Relaxed structures from a DFT study of In at the Σ5 (310)[001] symmetric tilt grain boundary in fcc Cu

They can include metastable forms and reference structures, such as a clean host or a free molecule. Learned potentials proposed many of the starting structures, and made any amorphous part.

A periodic cell (Cu160In), relaxed in r2SCAN with the first 24 atoms held:
161
Lattice="7.1513 5.6536 0 -7.1513 5.6536 0 0 0 23.2678" pbc="T T T"
Cu 0.894 0.896 0
Cu -4.469 4.713 0
Cu -0.894 4.713 0
Cu 2.682 4.714 0
Cu -2.682 6.549 0
Cu 0.894 6.549 0
Cu 4.47 6.549 0
Cu -0.894 10.367 0
Cu -2.681 3.13 1.147
Cu 0.894 3.131 1.147
Cu -2.682 8.784 1.147
Cu 0.894 8.784 1.147
Cu -0.894 1.404 1.563
Cu -4.469 7.059 1.563
Cu -0.894 7.058 1.563
Cu 2.682 7.058 1.563
Cu -0.894 1.404 21.704
Cu -4.469 7.059 21.704
Cu -0.894 7.058 21.704
Cu 2.682 7.058 21.704
Cu -2.681 3.13 22.12
Cu 0.894 3.131 22.12
Cu -2.682 8.784 22.12
Cu 0.894 8.784 22.12
Cu -6.255 5.336 2.085
Cu -2.681 5.335 2.084
Cu 0.893 5.333 2.075
Cu 4.474 5.333 2.073
Cu -4.468 3.658 2.688
Cu -0.898 3.658 2.684
Cu 2.684 3.654 2.685
Cu -0.886 9.311 2.685
Cu 0.892 1.901 3.262
Cu 0.9 7.548 3.256
Cu 4.465 7.549 3.256
Cu -2.673 7.553 3.264
Cu -4.464 5.859 3.801
Cu -0.888 5.859 3.802
Cu 2.685 5.856 3.782
Cu 6.257 5.858 3.801
Cu 0.891 4.158 4.338
Cu 4.481 4.156 4.338
Cu -2.685 4.148 4.362
Cu 0.903 9.801 4.361
Cu -0.918 2.443 4.911
Cu 2.691 2.441 4.917
Cu -0.865 8.096 4.916
Cu 2.685 8.087 4.923
Cu 0.894 0.725 5.462
Cu -2.671 6.38 5.472
Cu 0.92 6.378 5.477
Cu 4.45 6.378 5.473
Cu -0.896 4.65 6.047
Cu 2.693 4.671 6.023
Cu -0.889 10.306 6.047
Cu -4.462 4.645 6.052
Cu 0.883 2.959 6.539
Cu -2.657 8.622 6.559
Cu 0.943 8.614 6.647
Cu -2.726 2.956 6.653
Cu -0.941 1.261 7.106
Cu -4.46 6.874 7.149
Cu -0.838 6.914 7.119
Cu 2.688 6.945 7.2
Cu -6.245 5.19 7.639
Cu 0.92 5.129 7.668
Cu -2.685 5.177 7.656
Cu 4.457 5.159 7.692
Cu 2.677 3.427 8.272
Cu -0.949 3.417 8.358
Cu -0.802 9.106 8.373
Cu -4.472 3.62 8.625
Cu 0.874 1.823 8.682
Cu -2.638 7.453 8.694
Cu 0.901 7.399 8.891
Cu 4.457 7.413 8.927
Cu -0.808 5.593 9.211
Cu 6.234 5.692 9.229
Cu 2.642 5.608 9.27
Cu -5.744 5.521 9.942
Cu -3.138 5.515 9.975
Cu 0.931 3.937 10.181
In 4.478 3.92 10.416
Cu -4.508 7.593 10.381
Cu -0.672 2.018 10.502
Cu -1.025 7.49 10.518
Cu 2.653 7.549 10.546
Cu -2.644 3.373 10.915
Cu 0.816 9.047 10.885
Cu -0.944 5.044 11.537
Cu 2.57 5.178 11.626
Cu 6.451 5.199 11.584
Cu -4.479 4.911 11.791
Cu 4.537 6.749 11.982
Cu 0.801 6.777 12.045
Cu 1.019 1.166 12.118
Cu -2.767 6.764 12.108
Cu -0.873 2.785 12.723
Cu 2.695 2.877 12.651
Cu -0.93 8.492 12.694
Cu 2.682 8.365 12.762
Cu 0.848 4.463 13.197
Cu 4.494 4.52 13.194
Cu -2.649 4.424 13.28
Cu 0.881 10.079 13.308
Cu 2.667 6.138 13.82
Cu -0.925 6.159 13.779
Cu 6.292 6.165 13.815
Cu -4.46 6.174 13.862
Cu -2.666 2.136 14.37
Cu 0.916 2.196 14.381
Cu 0.867 7.805 14.378
Cu -2.69 7.855 14.369
Cu 2.684 3.869 14.924
Cu -4.46 3.849 14.953
Cu -0.888 3.852 14.959
Cu -0.909 9.517 14.957
Cu -6.251 5.542 15.518
Cu -2.676 5.541 15.507
Cu 0.879 5.528 15.485
Cu 4.474 5.532 15.491
Cu -0.886 1.564 16.073
Cu -4.464 7.233 16.089
Cu -0.904 7.218 16.062
Cu 2.678 7.214 16.059
Cu -2.68 3.24 16.633
Cu 0.899 3.25 16.643
Cu -2.688 8.906 16.643
Cu 0.89 8.899 16.631
Cu -4.468 4.929 17.198
Cu -0.897 4.929 17.199
Cu 2.677 4.931 17.187
Cu -0.895 10.585 17.201
Cu 0.89 6.604 17.744
Cu 4.467 6.603 17.747
Cu 0.895 0.955 17.759
Cu -2.682 6.608 17.756
Cu -0.895 2.641 18.326
Cu 2.681 2.647 18.336
Cu -0.896 8.296 18.322
Cu 2.679 8.293 18.317
Cu -2.684 4.322 18.894
Cu 0.892 4.326 18.898
Cu 4.468 4.327 18.898
Cu 0.894 9.976 18.893
Cu 2.679 5.998 19.448
Cu -4.47 5.998 19.453
Cu -0.895 5.999 19.453
Cu 6.257 5.999 19.453
Cu 0.893 2.011 19.991
Cu -2.681 7.665 19.989
Cu 0.893 7.662 19.985
Cu 4.468 7.662 19.985
Cu -4.471 3.741 20.583
Cu -0.896 3.743 20.586
Cu 2.681 3.746 20.59
Cu -0.894 9.396 20.585
Cu -6.257 5.38 21.174
Cu -2.683 5.381 21.174
Cu 0.893 5.381 21.177
Cu 4.47 5.381 21.177

A periodic cell (Cu160), relaxed in r2SCAN with the first 24 atoms held:
160
Lattice="7.1513 5.6536 0 -7.1513 5.6536 0 0 0 23.2678" pbc="T T T"
Cu 0.894 0.896 0
Cu -4.469 4.713 0
Cu -0.894 4.713 0
Cu 2.682 4.714 0
Cu -2.682 6.549 0
Cu 0.894 6.549 0
Cu 4.47 6.549 0
Cu -0.894 10.367 0
Cu -2.681 3.13 1.147
Cu 0.894 3.131 1.147
Cu -2.682 8.784 1.147
Cu 0.894 8.784 1.147
Cu -0.894 1.404 1.563
Cu -4.469 7.059 1.563
Cu -0.894 7.058 1.563
Cu 2.682 7.058 1.563
Cu -0.894 1.404 21.704
Cu -4.469 7.059 21.704
Cu -0.894 7.058 21.704
Cu 2.682 7.058 21.704
Cu -2.681 3.13 22.12
Cu 0.894 3.131 22.12
Cu -2.682 8.784 22.12
Cu 0.894 8.784 22.12
Cu -6.258 5.344 2.091
Cu -2.684 5.344 2.093
Cu 0.889 5.342 2.082
Cu 4.467 5.342 2.083
Cu -4.471 3.671 2.696
Cu -0.902 3.673 2.693
Cu 2.678 3.671 2.69
Cu -0.891 9.328 2.694
Cu 0.887 1.922 3.271
Cu -2.682 7.578 3.274
Cu 0.896 7.571 3.27
Cu 4.461 7.57 3.265
Cu -4.472 5.886 3.815
Cu -0.894 5.887 3.813
Cu 2.673 5.884 3.805
Cu 6.25 5.888 3.81
Cu -2.693 4.18 4.38
Cu 0.881 4.191 4.356
Cu 4.463 4.196 4.355
Cu 0.901 9.837 4.378
Cu -0.924 2.481 4.932
Cu 2.67 2.486 4.935
Cu -0.874 8.137 4.934
Cu 2.68 8.126 4.946
Cu 0.88 0.775 5.489
Cu -2.682 6.426 5.485
Cu 0.901 6.422 5.511
Cu 4.442 6.432 5.498
Cu -0.895 10.369 6.05
Cu -4.471 4.696 6.09
Cu -0.904 4.705 6.067
Cu 2.655 4.731 6.067
Cu 0.854 3.028 6.582
Cu -2.682 8.679 6.566
Cu -2.723 3.021 6.686
Cu 0.936 8.671 6.666
Cu -0.941 1.34 7.16
Cu -4.485 6.927 7.166
Cu -0.859 6.98 7.157
Cu 2.667 7.006 7.233
Cu 4.459 5.209 7.69
Cu -6.271 5.252 7.684
Cu -2.667 5.261 7.679
Cu 0.848 5.213 7.758
Cu 2.666 3.482 8.281
Cu -0.864 9.196 8.324
Cu -0.99 3.577 8.472
Cu 0.867 1.898 8.732
Cu -4.457 3.668 8.661
Cu -2.692 7.553 8.704
Cu 4.464 7.445 8.922
Cu 0.882 7.513 8.946
Cu 2.684 5.61 9.25
Cu 6.18 5.726 9.29
Cu -0.862 5.86 9.387
Cu -3.237 5.583 9.948
Cu -5.794 5.565 9.994
Cu 0.922 4.044 10.155
Cu -4.477 7.747 10.412
Cu -0.694 2.084 10.517
Cu -1.204 8.01 10.472
Cu 2.699 7.459 10.562
Cu -2.718 3.381 10.884
Cu 0.938 9.023 10.952
Cu -0.982 4.888 11.542
Cu 2.804 4.891 11.509
Cu -0.818 10.599 11.536
Cu -4.456 4.924 11.808
Cu 0.786 6.599 11.812
Cu 4.572 6.667 11.949
Cu 0.944 1.09 12.115
Cu -2.673 6.732 12.069
Cu 2.724 2.727 12.716
Cu 2.689 8.325 12.746
Cu -0.906 2.717 12.762
Cu -0.829 8.357 12.753
Cu 0.912 4.37 13.097
Cu 4.537 4.37 13.184
Cu -2.656 4.375 13.299
Cu 0.887 10.042 13.301
Cu 2.705 6.035 13.692
Cu -0.86 6.054 13.747
Cu 6.271 6.077 13.775
Cu -4.449 6.123 13.868
Cu 0.927 7.707 14.345
Cu 0.905 2.129 14.38
Cu 4.47 7.725 14.363
Cu -2.638 7.761 14.37
Cu 2.706 3.797 14.915
Cu -4.462 3.799 14.95
Cu -0.867 3.801 14.955
Cu -0.874 9.448 14.964
Cu 0.923 5.449 15.442
Cu -6.25 5.495 15.513
Cu -2.656 5.487 15.508
Cu 4.482 5.462 15.468
Cu -0.861 7.148 16.04
Cu 2.694 7.138 16.022
Cu -0.89 1.508 16.053
Cu -4.452 7.184 16.084
Cu -2.675 3.194 16.62
Cu 0.91 3.198 16.64
Cu -2.664 8.848 16.632
Cu 0.911 8.843 16.619
Cu -4.459 4.89 17.193
Cu -0.876 4.883 17.191
Cu 2.694 4.876 17.179
Cu -0.887 10.541 17.195
Cu -2.663 6.568 17.748
Cu 0.911 6.553 17.727
Cu 4.472 6.561 17.734
Cu 0.9 0.918 17.754
Cu -0.891 2.603 18.314
Cu 2.694 2.607 18.331
Cu -0.879 8.254 18.309
Cu 2.688 8.253 18.3
Cu -2.676 4.292 18.886
Cu 0.902 4.292 18.894
Cu 4.478 4.292 18.891
Cu 0.901 9.946 18.885
Cu -4.462 5.975 19.448
Cu -0.884 5.973 19.447
Cu 2.687 5.971 19.443
Cu 6.259 5.974 19.449
Cu 0.896 1.99 19.988
Cu -2.671 7.643 19.986
Cu 0.902 7.64 19.978
Cu 4.471 7.641 19.981
Cu -4.467 3.722 20.572
Cu -0.893 3.725 20.577
Cu 2.685 3.728 20.583
Cu -0.889 9.377 20.576
Cu -6.253 5.372 21.171
Cu -2.679 5.372 21.171
Cu 0.897 5.372 21.174
Cu 4.474 5.372 21.173

A slab (Cu159In), relaxed in r2SCAN with the first 24 atoms held:
160
Lattice="7.1513 5.6536 0 -7.1513 5.6536 0 0 0 35.08" pbc="T T F"
Cu -0.896 1.426 16.55
Cu -4.472 7.081 16.55
Cu -0.896 7.08 16.55
Cu 2.679 7.08 16.55
Cu -2.684 3.153 16.962
Cu 0.891 3.153 16.962
Cu -2.684 8.807 16.962
Cu 0.891 8.807 16.962
Cu 0.891 0.918 18.105
Cu -4.472 4.739 18.09
Cu -0.896 4.739 18.09
Cu 2.679 4.74 18.09
Cu -2.684 6.572 18.105
Cu 0.891 6.572 18.105
Cu 4.467 6.572 18.105
Cu -0.896 10.393 18.09
Cu -2.684 3.146 19.253
Cu 0.891 3.147 19.253
Cu -2.684 8.8 19.253
Cu 0.891 8.8 19.253
Cu -0.896 1.416 19.671
Cu -4.472 7.071 19.671
Cu -0.896 7.07 19.671
Cu 2.679 7.07 19.671
Cu -4.465 4.874 6.496
Cu -0.89 4.873 6.496
Cu 2.687 4.874 6.497
Cu -0.889 10.529 6.496
Cu 0.899 0.874 7
Cu -2.677 6.527 7
Cu 0.899 6.527 7.001
Cu 4.474 6.528 7.001
Cu -0.889 2.56 7.478
Cu 2.687 2.561 7.477
Cu -0.889 8.214 7.477
Cu 2.686 8.214 7.477
Cu -2.677 4.227 8.012
Cu 0.898 4.227 8.012
Cu 4.474 4.227 8.012
Cu 0.899 9.881 8.012
Cu -4.466 5.981 8.636
Cu -0.89 5.981 8.636
Cu 2.686 5.982 8.636
Cu 6.261 5.981 8.636
Cu 0.898 2.028 9.194
Cu -2.678 7.682 9.193
Cu 0.897 7.682 9.193
Cu 4.473 7.682 9.194
Cu -4.467 3.71 9.75
Cu -0.891 3.71 9.751
Cu 2.684 3.71 9.75
Cu -0.891 9.363 9.75
Cu -6.255 5.392 10.312
Cu -2.679 5.392 10.312
Cu 0.896 5.393 10.312
Cu 4.472 5.393 10.312
Cu -0.891 1.437 10.883
Cu -4.467 7.09 10.885
Cu -0.892 7.09 10.885
Cu 2.684 7.09 10.885
Cu -2.681 3.133 11.455
Cu 0.896 3.133 11.454
Cu -2.68 8.787 11.454
Cu 0.895 8.787 11.454
Cu -4.468 4.827 12.017
Cu -0.892 4.827 12.018
Cu 2.684 4.827 12.017
Cu -0.892 10.481 12.017
Cu 0.895 0.863 12.577
Cu -2.681 6.516 12.579
Cu 0.895 6.516 12.579
Cu 4.471 6.516 12.577
Cu -0.893 2.562 13.143
Cu 2.683 2.563 13.145
Cu -0.893 8.217 13.146
Cu 2.682 8.216 13.145
Cu -2.683 4.262 13.719
Cu 0.894 4.262 13.718
Cu 4.469 4.262 13.719
Cu 0.893 9.915 13.719
Cu -4.472 5.955 14.285
Cu -0.895 5.955 14.285
Cu 2.681 5.954 14.284
Cu 6.256 5.954 14.284
Cu 0.892 1.978 14.823
Cu -2.684 7.631 14.824
Cu 0.892 7.631 14.825
Cu 4.468 7.631 14.823
Cu -4.472 3.717 15.403
Cu -0.896 3.717 15.402
Cu 2.679 3.718 15.404
Cu -0.896 9.372 15.406
Cu -6.259 5.379 16.006
Cu -2.683 5.379 16.006
Cu 0.892 5.379 16.006
Cu 4.468 5.379 16.006
Cu -6.258 5.372 20.202
Cu -2.686 5.373 20.199
Cu 0.892 5.373 20.2
Cu 4.465 5.372 20.203
Cu -4.473 3.711 20.804
Cu -0.897 3.712 20.8
Cu 2.68 3.711 20.805
Cu -0.896 9.365 20.805
Cu 0.893 1.97 21.395
Cu -2.682 7.623 21.391
Cu 0.891 7.623 21.391
Cu 4.467 7.624 21.395
Cu -4.469 5.946 21.932
Cu -0.895 5.944 21.93
Cu 2.679 5.946 21.932
Cu 6.257 5.948 21.922
Cu -2.681 4.256 22.487
Cu 0.893 4.256 22.486
Cu 4.469 4.254 22.492
Cu 0.894 9.907 22.492
Cu -0.894 2.562 23.067
Cu 2.684 2.559 23.069
Cu -0.894 8.212 23.072
Cu 2.679 8.213 23.068
Cu 0.893 0.857 23.637
Cu -2.677 6.514 23.637
Cu 0.889 6.515 23.637
Cu 4.471 6.511 23.636
Cu -4.468 4.822 24.192
Cu -0.894 4.822 24.198
Cu 2.679 4.821 24.193
Cu -0.894 10.481 24.181
Cu -2.683 3.123 24.762
Cu 0.895 3.123 24.762
Cu -2.679 8.781 24.77
Cu 0.891 8.782 24.771
Cu -0.893 1.435 25.331
Cu -4.469 7.092 25.327
Cu -0.893 7.1 25.348
Cu 2.683 7.092 25.327
Cu -6.255 5.411 25.893
Cu -2.679 5.407 25.889
Cu 0.891 5.406 25.888
Cu 4.468 5.411 25.893
Cu -4.467 3.711 26.44
Cu -0.893 3.696 26.438
Cu 2.683 3.712 26.439
Cu -0.892 9.38 26.444
Cu 0.904 1.952 27.073
Cu -2.671 7.622 27.059
Cu 0.889 7.622 27.058
Cu 4.464 7.606 27.073
Cu -0.891 5.91 27.601
Cu 6.26 5.949 27.609
Cu -4.444 5.958 27.597
Cu 2.66 5.957 27.596
Cu -2.685 4.246 28.081
Cu 0.902 4.247 28.08
Cu 4.438 4.302 28.089
Cu 0.932 9.957 28.089
Cu -0.892 2.603 28.581
Cu 2.698 2.607 28.587
Cu 2.669 8.26 28.587
In -0.889 8.218 29.016

A slab (Cu160In), relaxed in r2SCAN with the first 24 atoms held:
161
Lattice="7.1513 5.6536 0 -7.1513 5.6536 0 0 0 35.08" pbc="T T F"
Cu -0.896 1.426 16.55
Cu -4.472 7.081 16.55
Cu -0.896 7.08 16.55
Cu 2.679 7.08 16.55
Cu -2.684 3.153 16.962
Cu 0.891 3.153 16.962
Cu -2.684 8.807 16.962
Cu 0.891 8.807 16.962
Cu 0.891 0.918 18.105
Cu -4.472 4.739 18.09
Cu -0.896 4.739 18.09
Cu 2.679 4.74 18.09
Cu -2.684 6.572 18.105
Cu 0.891 6.572 18.105
Cu 4.467 6.572 18.105
Cu -0.896 10.393 18.09
Cu -2.684 3.146 19.253
Cu 0.891 3.147 19.253
Cu -2.684 8.8 19.253
Cu 0.891 8.8 19.253
Cu -0.896 1.416 19.671
Cu -4.472 7.071 19.671
Cu -0.896 7.07 19.671
Cu 2.679 7.07 19.671
In 0.899 3.107 5.541
Cu -4.456 4.867 6.489
Cu -0.914 4.872 6.468
Cu 2.71 4.87 6.468
Cu -0.901 10.519 6.487
Cu 0.897 0.849 6.948
Cu -2.673 6.522 6.993
Cu 0.898 6.533 6.982
Cu 4.468 6.522 6.992
Cu -0.928 2.549 7.461
Cu 2.723 2.549 7.461
Cu -0.894 8.21 7.474
Cu 2.69 8.211 7.473
Cu -2.684 4.231 8.021
Cu 4.48 4.231 8.021
Cu 0.896 9.874 8.007
Cu 0.898 4.272 8.07
Cu -4.472 5.976 8.632
Cu -0.897 5.984 8.633
Cu 2.691 5.984 8.632
Cu 6.265 5.976 8.63
Cu 0.896 2.022 9.184
Cu -2.677 7.673 9.197
Cu 0.896 7.672 9.188
Cu 4.469 7.674 9.197
Cu -0.895 3.703 9.742
Cu 2.687 3.703 9.742
Cu -4.47 3.703 9.751
Cu -0.891 9.357 9.751
Cu -6.256 5.391 10.304
Cu -2.682 5.39 10.314
Cu 0.896 5.397 10.327
Cu 4.473 5.391 10.315
Cu -0.89 1.434 10.881
Cu -4.47 7.089 10.881
Cu -0.889 7.086 10.89
Cu 2.681 7.086 10.889
Cu -2.68 3.129 11.451
Cu 0.895 3.13 11.454
Cu -2.681 8.784 11.452
Cu 0.895 8.785 11.451
Cu -4.47 4.826 12.017
Cu -0.893 4.823 12.012
Cu 2.683 4.824 12.012
Cu -0.891 10.48 12.016
Cu 0.894 0.861 12.575
Cu -2.682 6.516 12.58
Cu 0.894 6.517 12.589
Cu 4.472 6.515 12.578
Cu -0.894 2.561 13.146
Cu 2.681 2.562 13.146
Cu -0.895 8.216 13.143
Cu 2.682 8.215 13.145
Cu -2.682 4.26 13.716
Cu 0.893 4.261 13.719
Cu 4.467 4.26 13.716
Cu 0.892 9.914 13.719
Cu -4.472 5.954 14.283
Cu -0.897 5.951 14.282
Cu 2.681 5.952 14.283
Cu 6.256 5.954 14.284
Cu 0.892 1.978 14.822
Cu -2.683 7.63 14.826
Cu 0.891 7.632 14.826
Cu 4.467 7.63 14.826
Cu -4.471 3.717 15.402
Cu -0.896 3.717 15.404
Cu 2.68 3.717 15.406
Cu -0.897 9.372 15.402
Cu -6.258 5.38 16.005
Cu -2.684 5.379 16.005
Cu 0.892 5.38 16.007
Cu 4.469 5.379 16.005
Cu -6.26 5.372 20.199
Cu -2.685 5.373 20.2
Cu 0.891 5.373 20.201
Cu 4.467 5.373 20.2
Cu -4.472 3.712 20.801
Cu -0.897 3.713 20.802
Cu 2.68 3.713 20.801
Cu -0.896 9.366 20.801
Cu 0.893 1.97 21.392
Cu -2.683 7.623 21.392
Cu 0.892 7.623 21.392
Cu 4.469 7.623 21.392
Cu -4.47 5.944 21.931
Cu -0.894 5.944 21.931
Cu 2.682 5.944 21.931
Cu 6.258 5.944 21.931
Cu -2.682 4.255 22.488
Cu 0.894 4.254 22.488
Cu 4.47 4.255 22.488
Cu 0.894 9.908 22.488
Cu -0.894 2.559 23.067
Cu 2.683 2.559 23.066
Cu -0.894 8.213 23.066
Cu 2.682 8.213 23.066
Cu 0.894 0.859 23.637
Cu -2.682 6.512 23.635
Cu 0.894 6.512 23.636
Cu 4.469 6.513 23.635
Cu -4.47 4.821 24.195
Cu -0.894 4.821 24.195
Cu 2.681 4.821 24.195
Cu -0.894 10.475 24.195
Cu -2.682 3.126 24.762
Cu 0.894 3.126 24.762
Cu -2.682 8.78 24.762
Cu 0.894 8.78 24.762
Cu -0.894 1.44 25.332
Cu -4.469 7.094 25.332
Cu -0.894 7.094 25.332
Cu 2.682 7.094 25.332
Cu -6.257 5.411 25.892
Cu -2.681 5.411 25.891
Cu 0.894 5.412 25.892
Cu 4.47 5.411 25.891
Cu -4.468 3.712 26.442
Cu -0.892 3.712 26.442
Cu 2.683 3.712 26.442
Cu -0.892 9.365 26.442
Cu 0.897 1.956 27.067
Cu -2.679 7.611 27.067
Cu 0.897 7.612 27.067
Cu 4.472 7.611 27.067
Cu -4.467 5.944 27.606
Cu -0.892 5.944 27.606
Cu 2.683 5.944 27.606
Cu 6.259 5.944 27.606
Cu -2.679 4.255 28.078
Cu 0.897 4.255 28.079
Cu 4.472 4.256 28.079
Cu 0.897 9.91 28.079
Cu -0.892 2.602 28.581
Cu 2.684 2.603 28.581
Cu -0.892 8.258 28.582
Cu 2.684 8.257 28.581

A slab (Cu159In), relaxed in r2SCAN with the first 24 atoms held:
160
Lattice="7.1513 5.6536 0 -7.1513 5.6536 0 0 0 35.08" pbc="T T F"
Cu -0.896 1.426 16.55
Cu -4.472 7.081 16.55
Cu -0.896 7.08 16.55
Cu 2.679 7.08 16.55
Cu -2.684 3.153 16.962
Cu 0.891 3.153 16.962
Cu -2.684 8.807 16.962
Cu 0.891 8.807 16.962
Cu 0.891 0.918 18.105
Cu -4.472 4.739 18.09
Cu -0.896 4.739 18.09
Cu 2.679 4.74 18.09
Cu -2.684 6.572 18.105
Cu 0.891 6.572 18.105
Cu 4.467 6.572 18.105
Cu -0.896 10.393 18.09
Cu -2.684 3.146 19.253
Cu 0.891 3.147 19.253
Cu -2.684 8.8 19.253
Cu 0.891 8.8 19.253
Cu -0.896 1.416 19.671
Cu -4.472 7.071 19.671
Cu -0.896 7.07 19.671
Cu 2.679 7.07 19.671
Cu -4.54 4.795 6.472
Cu -0.817 4.799 6.474
Cu 2.66 4.894 6.495
In -2.68 6.664 6.468
Cu -0.862 10.546 6.494
Cu 0.917 0.878 6.994
Cu 0.882 6.533 6.995
Cu 4.475 6.53 7.001
Cu -0.872 2.542 7.488
Cu 2.636 2.612 7.492
Cu 2.67 8.195 7.489
Cu -0.841 8.263 7.491
Cu -2.678 4.206 7.979
Cu 4.475 4.233 7.998
Cu 0.894 4.241 8.053
Cu 0.902 9.894 8.053
Cu -4.451 5.981 8.623
Cu -0.905 5.981 8.623
Cu 2.683 5.976 8.641
Cu 6.264 5.976 8.64
Cu 0.9 2.018 9.207
Cu -2.679 7.679 9.176
Cu 0.894 7.671 9.208
Cu 4.473 7.671 9.197
Cu -4.459 3.709 9.746
Cu -0.899 3.709 9.746
Cu 2.691 3.709 9.765
Cu -0.897 9.362 9.764
Cu -6.253 5.392 10.325
Cu -2.679 5.395 10.282
Cu 0.894 5.393 10.325
Cu 4.473 5.388 10.315
Cu -0.893 1.436 10.886
Cu -4.461 7.089 10.882
Cu -0.898 7.089 10.882
Cu 2.687 7.09 10.886
Cu -2.68 3.135 11.453
Cu 0.893 3.133 11.455
Cu -2.68 8.784 11.462
Cu 0.899 8.786 11.455
Cu -4.461 4.827 12.013
Cu -0.899 4.827 12.013
Cu 2.684 4.829 12.023
Cu -0.892 10.483 12.023
Cu 0.898 0.864 12.579
Cu -2.681 6.512 12.571
Cu 0.892 6.518 12.579
Cu 4.471 6.518 12.581
Cu -0.894 2.563 13.146
Cu 2.681 2.563 13.144
Cu -0.893 8.217 13.144
Cu 2.683 8.217 13.146
Cu -2.683 4.26 13.722
Cu 0.891 4.263 13.716
Cu 4.469 4.262 13.722
Cu 0.895 9.916 13.717
Cu -4.47 5.954 14.283
Cu -0.897 5.954 14.283
Cu 2.679 5.955 14.286
Cu 6.257 5.955 14.286
Cu 0.892 1.978 14.823
Cu -2.683 7.631 14.819
Cu 0.892 7.632 14.824
Cu 4.467 7.63 14.826
Cu -4.472 3.719 15.405
Cu -0.896 3.719 15.404
Cu 2.678 3.719 15.404
Cu -0.895 9.372 15.404
Cu -6.258 5.379 16.006
Cu -2.683 5.38 16.007
Cu 0.891 5.379 16.006
Cu 4.468 5.379 16.007
Cu -6.26 5.373 20.199
Cu -2.685 5.373 20.198
Cu 0.891 5.373 20.199
Cu 4.467 5.373 20.199
Cu -4.472 3.713 20.8
Cu -0.896 3.713 20.801
Cu 2.679 3.713 20.801
Cu -0.896 9.367 20.801
Cu 0.893 1.97 21.392
Cu -2.683 7.623 21.392
Cu 0.892 7.623 21.392
Cu 4.468 7.623 21.392
Cu -4.47 5.944 21.93
Cu -0.894 5.944 21.931
Cu 2.682 5.944 21.931
Cu 6.258 5.944 21.931
Cu -2.682 4.255 22.486
Cu 0.894 4.255 22.487
Cu 4.47 4.255 22.487
Cu 0.894 9.909 22.487
Cu -0.894 2.559 23.065
Cu 2.682 2.56 23.065
Cu -0.893 8.213 23.065
Cu 2.682 8.213 23.064
Cu 0.894 0.859 23.635
Cu -2.682 6.512 23.635
Cu 0.894 6.512 23.634
Cu 4.47 6.513 23.635
Cu -4.47 4.821 24.193
Cu -0.894 4.821 24.193
Cu 2.681 4.822 24.193
Cu -0.894 10.475 24.193
Cu -2.682 3.126 24.759
Cu 0.894 3.126 24.76
Cu -2.682 8.78 24.76
Cu 0.894 8.78 24.76
Cu -0.893 1.44 25.33
Cu -4.469 7.094 25.33
Cu -0.893 7.094 25.33
Cu 2.682 7.094 25.329
Cu -6.257 5.411 25.889
Cu -2.682 5.411 25.89
Cu 0.894 5.411 25.889
Cu 4.47 5.411 25.889
Cu -4.468 3.711 26.439
Cu -0.892 3.711 26.439
Cu 2.684 3.712 26.439
Cu -0.892 9.365 26.439
Cu 0.897 1.956 27.065
Cu -2.679 7.61 27.064
Cu 0.897 7.61 27.064
Cu 4.473 7.611 27.064
Cu -4.468 5.944 27.605
Cu -0.892 5.944 27.604
Cu 2.684 5.944 27.604
Cu 6.259 5.943 27.604
Cu -2.679 4.255 28.078
Cu 0.897 4.256 28.077
Cu 4.473 4.255 28.078
Cu 0.896 9.909 28.077
Cu -0.892 2.602 28.579
Cu 2.684 2.602 28.579
Cu -0.891 8.256 28.579
Cu 2.685 8.256 28.579
